Relaxed structures from a DFT study of CCHC adsorbed on Rh(111) precovered with 2.0 CN per nm²

They can include metastable forms and reference structures, such as a clean host or a free molecule. Learned potentials proposed many of the starting structures, and made any amorphous part.

A slab (C5HN2Rh64), relaxed in rev-vdW-DF2 with the first 32 atoms held:
72
Lattice="10.7803 0 0 -5.3901 9.336 0 0 0 22.5" pbc="T T F"
Rh 0 1.556 6
Rh 2.695 1.556 6
Rh 5.39 1.556 6
Rh 8.085 1.556 6
Rh -1.347 3.89 6
Rh 1.347 3.89 6
Rh 4.043 3.89 6
Rh 6.738 3.89 6
Rh -2.695 6.224 6
Rh 0 6.224 6
Rh 2.695 6.224 6
Rh 5.39 6.224 6
Rh -4.043 8.558 6
Rh -1.348 8.558 6
Rh 1.348 8.558 6
Rh 4.043 8.558 6
Rh 1.347 0.778 8.2
Rh 4.043 0.778 8.2
Rh 6.738 0.778 8.2
Rh 9.433 0.778 8.2
Rh 0 3.112 8.2
Rh 2.695 3.112 8.2
Rh 5.39 3.112 8.2
Rh 8.085 3.112 8.2
Rh -1.347 5.446 8.2
Rh 1.347 5.446 8.2
Rh 4.043 5.446 8.2
Rh 6.738 5.446 8.2
Rh -2.695 7.78 8.2
Rh 0 7.78 8.2
Rh 2.695 7.78 8.2
Rh 5.39 7.78 8.2
Rh 0.008 0.01 10.346
Rh 4.047 6.985 10.34
Rh 2.693 0.009 10.355
Rh 5.37 0.009 10.352
Rh 8.056 0.017 10.355
Rh -1.342 2.325 10.386
Rh 1.337 2.329 10.376
Rh 4.02 2.344 10.356
Rh 6.722 2.354 10.387
Rh -0.006 4.671 10.372
Rh 2.685 4.678 10.383
Rh 5.382 4.665 10.355
Rh 8.084 4.669 10.358
Rh -1.361 7.007 10.4
Rh 1.357 7.003 10.396
Rh 6.725 7.009 10.378
Rh 2.677 1.589 12.516
Rh 8.044 1.58 12.504
Rh 4.018 3.865 12.53
Rh 0.041 6.203 12.531
Rh 3.953 8.614 12.471
Rh 5.352 1.612 12.594
Rh -1.286 3.853 12.617
Rh 1.348 3.889 12.553
Rh 6.693 3.896 12.592
Rh -2.684 6.247 12.582
Rh 5.406 6.218 12.591
Rh -4.006 8.537 12.617
Rh -1.39 8.555 12.609
Rh 1.325 8.55 12.566
Rh 0.002 1.536 12.723
Rh 2.704 6.217 12.718
C 4.17 7.09 13.825
C 5.385 9.162 13.836
C 5.324 0.108 13.962
C -2.46 4.525 13.997
C 4.427 8.325 14.548
N 7.374 5.051 14.566
N 0.703 8.899 14.737
H 3.804 8.678 15.377

A slab (C5HN2Rh64), relaxed in rev-vdW-DF2 with the first 32 atoms held:
72
Lattice="10.7803 0 0 -5.3901 9.336 0 0 0 22.5" pbc="T T F"
Rh 0 1.556 6
Rh 2.695 1.556 6
Rh 5.39 1.556 6
Rh 8.085 1.556 6
Rh -1.347 3.89 6
Rh 1.347 3.89 6
Rh 4.043 3.89 6
Rh 6.738 3.89 6
Rh -2.695 6.224 6
Rh 0 6.224 6
Rh 2.695 6.224 6
Rh 5.39 6.224 6
Rh -4.043 8.558 6
Rh -1.348 8.558 6
Rh 1.348 8.558 6
Rh 4.043 8.558 6
Rh 1.347 0.778 8.2
Rh 4.043 0.778 8.2
Rh 6.738 0.778 8.2
Rh 9.433 0.778 8.2
Rh 0 3.112 8.2
Rh 2.695 3.112 8.2
Rh 5.39 3.112 8.2
Rh 8.085 3.112 8.2
Rh -1.347 5.446 8.2
Rh 1.347 5.446 8.2
Rh 4.043 5.446 8.2
Rh 6.738 5.446 8.2
Rh -2.695 7.78 8.2
Rh 0 7.78 8.2
Rh 2.695 7.78 8.2
Rh 5.39 7.78 8.2
Rh 4.023 7.013 10.339
Rh 2.683 9.334 10.344
Rh 2.703 0 10.364
Rh 1.344 2.343 10.368
Rh 4.022 2.337 10.357
Rh 6.729 2.339 10.353
Rh -1.351 2.358 10.397
Rh -2.695 4.687 10.371
Rh 0.01 4.672 10.39
Rh 2.686 4.691 10.381
Rh 5.375 4.652 10.37
Rh -4.015 7.003 10.377
Rh -1.355 6.996 10.383
Rh 1.343 7.003 10.393
Rh -0.008 9.327 10.356
Rh 5.388 9.327 10.375
Rh 5.409 1.545 12.523
Rh -0.045 1.584 12.535
Rh 8.065 1.565 12.534
Rh 6.701 3.831 12.51
Rh 5.362 6.142 12.493
Rh -1.34 8.604 12.518
Rh 1.303 8.599 12.52
Rh 2.682 1.491 12.585
Rh -1.397 3.86 12.584
Rh 4.049 3.885 12.564
Rh 1.334 3.951 12.588
Rh 0.049 6.292 12.607
Rh -4.079 8.629 12.604
Rh 4.019 8.658 12.597
Rh 2.685 6.288 12.697
Rh -2.776 6.255 12.851
C 4.123 7.153 13.819
C 6.495 7.168 13.856
C 2.676 2.818 13.993
C -1.034 5.548 14.025
N 2.702 3.88 14.59
N -1.89 4.875 14.588
C 5.3 6.74 14.56
H 5.287 6.029 15.393

A slab (C5HN2Rh64), relaxed in rev-vdW-DF2 with the first 32 atoms held:
72
Lattice="10.7803 0 0 -5.3901 9.336 0 0 0 22.5" pbc="T T F"
Rh 0 1.556 6
Rh 2.695 1.556 6
Rh 5.39 1.556 6
Rh 8.085 1.556 6
Rh -1.347 3.89 6
Rh 1.347 3.89 6
Rh 4.043 3.89 6
Rh 6.738 3.89 6
Rh -2.695 6.224 6
Rh 0 6.224 6
Rh 2.695 6.224 6
Rh 5.39 6.224 6
Rh -4.043 8.558 6
Rh -1.348 8.558 6
Rh 1.348 8.558 6
Rh 4.043 8.558 6
Rh 1.347 0.778 8.2
Rh 4.043 0.778 8.2
Rh 6.738 0.778 8.2
Rh 9.433 0.778 8.2
Rh 0 3.112 8.2
Rh 2.695 3.112 8.2
Rh 5.39 3.112 8.2
Rh 8.085 3.112 8.2
Rh -1.347 5.446 8.2
Rh 1.347 5.446 8.2
Rh 4.043 5.446 8.2
Rh 6.738 5.446 8.2
Rh -2.695 7.78 8.2
Rh 0 7.78 8.2
Rh 2.695 7.78 8.2
Rh 5.39 7.78 8.2
Rh -4.039 7.017 10.343
Rh 4.023 7.021 10.338
Rh 2.694 0.013 10.372
Rh 8.071 0.014 10.37
Rh 1.343 2.335 10.377
Rh 4.03 2.331 10.351
Rh 6.734 2.326 10.368
Rh 9.426 2.337 10.36
Rh 5.382 4.641 10.36
Rh -0.016 4.664 10.386
Rh 2.686 4.686 10.39
Rh 8.071 4.685 10.383
Rh -1.361 7.007 10.374
Rh 1.344 7.005 10.383
Rh -0.002 9.327 10.362
Rh 5.387 9.326 10.39
Rh 6.731 3.865 12.504
Rh 1.329 3.957 12.53
Rh 5.38 6.127 12.475
Rh -1.33 8.546 12.517
Rh 1.312 8.566 12.53
Rh 2.662 1.544 12.585
Rh 5.421 1.513 12.6
Rh 8.062 1.541 12.587
Rh 0.025 1.568 12.603
Rh 4.012 3.875 12.567
Rh -1.371 3.958 12.591
Rh -0.016 6.238 12.553
Rh -4.048 8.615 12.611
Rh 4.036 8.597 12.599
Rh -2.718 6.254 12.712
Rh 2.684 6.252 12.711
C 4.171 7.091 13.828
C 6.578 7.099 13.828
C -1.125 2.238 14.009
C 4.278 2.187 14.004
C 5.375 6.689 14.542
N 3.387 2.808 14.566
N 8.748 2.829 14.573
H 5.375 5.979 15.375

A slab (C5HN2Rh64), relaxed in rev-vdW-DF2 with the first 32 atoms held:
72
Lattice="10.7803 0 0 -5.3901 9.336 0 0 0 22.5" pbc="T T F"
Rh 0 1.556 6
Rh 2.695 1.556 6
Rh 5.39 1.556 6
Rh 8.085 1.556 6
Rh -1.347 3.89 6
Rh 1.347 3.89 6
Rh 4.043 3.89 6
Rh 6.738 3.89 6
Rh -2.695 6.224 6
Rh 0 6.224 6
Rh 2.695 6.224 6
Rh 5.39 6.224 6
Rh -4.043 8.558 6
Rh -1.348 8.558 6
Rh 1.348 8.558 6
Rh 4.043 8.558 6
Rh 1.347 0.778 8.2
Rh 4.043 0.778 8.2
Rh 6.738 0.778 8.2
Rh 9.433 0.778 8.2
Rh 0 3.112 8.2
Rh 2.695 3.112 8.2
Rh 5.39 3.112 8.2
Rh 8.085 3.112 8.2
Rh -1.347 5.446 8.2
Rh 1.347 5.446 8.2
Rh 4.043 5.446 8.2
Rh 6.738 5.446 8.2
Rh -2.695 7.78 8.2
Rh 0 7.78 8.2
Rh 2.695 7.78 8.2
Rh 5.39 7.78 8.2
Rh 4.03 2.334 10.35
Rh -4.037 7.01 10.341
Rh 4.023 7.006 10.346
Rh 2.717 0.004 10.394
Rh -1.35 2.338 10.365
Rh 1.343 2.346 10.368
Rh 6.734 2.326 10.353
Rh 5.374 4.644 10.365
Rh -2.699 4.689 10.369
Rh 0.003 4.69 10.402
Rh 2.685 4.689 10.399
Rh -1.354 6.995 10.376
Rh 1.355 7.004 10.391
Rh 0.002 9.321 10.362
Rh 2.689 9.324 10.358
Rh 5.389 9.325 10.378
Rh -0.031 1.574 12.534
Rh 5.422 1.559 12.528
Rh 8.095 1.561 12.535
Rh 6.76 3.834 12.509
Rh -1.379 3.9 12.538
Rh 5.384 6.113 12.485
Rh 2.716 1.511 12.581
Rh 4.098 3.825 12.567
Rh 1.269 3.945 12.616
Rh -0.056 6.186 12.608
Rh -4.058 8.627 12.608
Rh -1.376 8.564 12.561
Rh 1.373 8.617 12.578
Rh 4.047 8.633 12.603
Rh -2.744 6.216 12.699
Rh 2.72 6.249 12.707
C 4.183 7.115 13.82
C 6.577 7.11 13.82
C 2.447 3.24 13.97
C 0.242 7.931 13.999
N 3.408 2.707 14.511
C 5.38 6.715 14.546
N -0.514 7.252 14.662
H 5.376 6.019 15.391

A slab (C5HN2Rh64), relaxed in rev-vdW-DF2 with the first 32 atoms held:
72
Lattice="10.7803 0 0 -5.3901 9.336 0 0 0 22.5" pbc="T T F"
Rh 0 1.556 6
Rh 2.695 1.556 6
Rh 5.39 1.556 6
Rh 8.085 1.556 6
Rh -1.347 3.89 6
Rh 1.347 3.89 6
Rh 4.043 3.89 6
Rh 6.738 3.89 6
Rh -2.695 6.224 6
Rh 0 6.224 6
Rh 2.695 6.224 6
Rh 5.39 6.224 6
Rh -4.043 8.558 6
Rh -1.348 8.558 6
Rh 1.348 8.558 6
Rh 4.043 8.558 6
Rh 1.347 0.778 8.2
Rh 4.043 0.778 8.2
Rh 6.738 0.778 8.2
Rh 9.433 0.778 8.2
Rh 0 3.112 8.2
Rh 2.695 3.112 8.2
Rh 5.39 3.112 8.2
Rh 8.085 3.112 8.2
Rh -1.347 5.446 8.2
Rh 1.347 5.446 8.2
Rh 4.043 5.446 8.2
Rh 6.738 5.446 8.2
Rh -2.695 7.78 8.2
Rh 0 7.78 8.2
Rh 2.695 7.78 8.2
Rh 5.39 7.78 8.2
Rh 8.076 -0.001 10.347
Rh 4.035 2.334 10.349
Rh -4.03 7.011 10.343
Rh 4.023 7.011 10.342
Rh 2.7 0.014 10.376
Rh 1.349 2.35 10.375
Rh 6.733 2.331 10.358
Rh -1.357 2.357 10.389
Rh 5.372 4.649 10.366
Rh -2.703 4.686 10.387
Rh 0.009 4.674 10.358
Rh 2.698 4.691 10.39
Rh -1.353 7.003 10.38
Rh 1.343 6.998 10.389
Rh 0.001 9.327 10.361
Rh 5.388 9.33 10.373
Rh -0.024 1.566 12.525
Rh 8.086 1.551 12.543
Rh 6.739 3.848 12.509
Rh 5.384 6.128 12.484
Rh -1.327 8.556 12.515
Rh 1.321 8.579 12.527
Rh 2.649 1.549 12.585
Rh 5.439 1.519 12.602
Rh -1.413 3.898 12.583
Rh 1.34 3.918 12.602
Rh 4.021 3.869 12.572
Rh -0.009 6.275 12.601
Rh -4.063 8.632 12.607
Rh 4.035 8.634 12.605
Rh -2.738 6.261 12.71
Rh 2.712 6.272 12.704
C 4.178 7.121 13.826
C 6.575 7.123 13.828
C 4.27 2.166 13.998
C 0.093 4.617 13.984
C 5.376 6.719 14.547
N 3.393 2.766 14.598
N -0.829 4.551 14.774
H 5.373 6.013 15.385
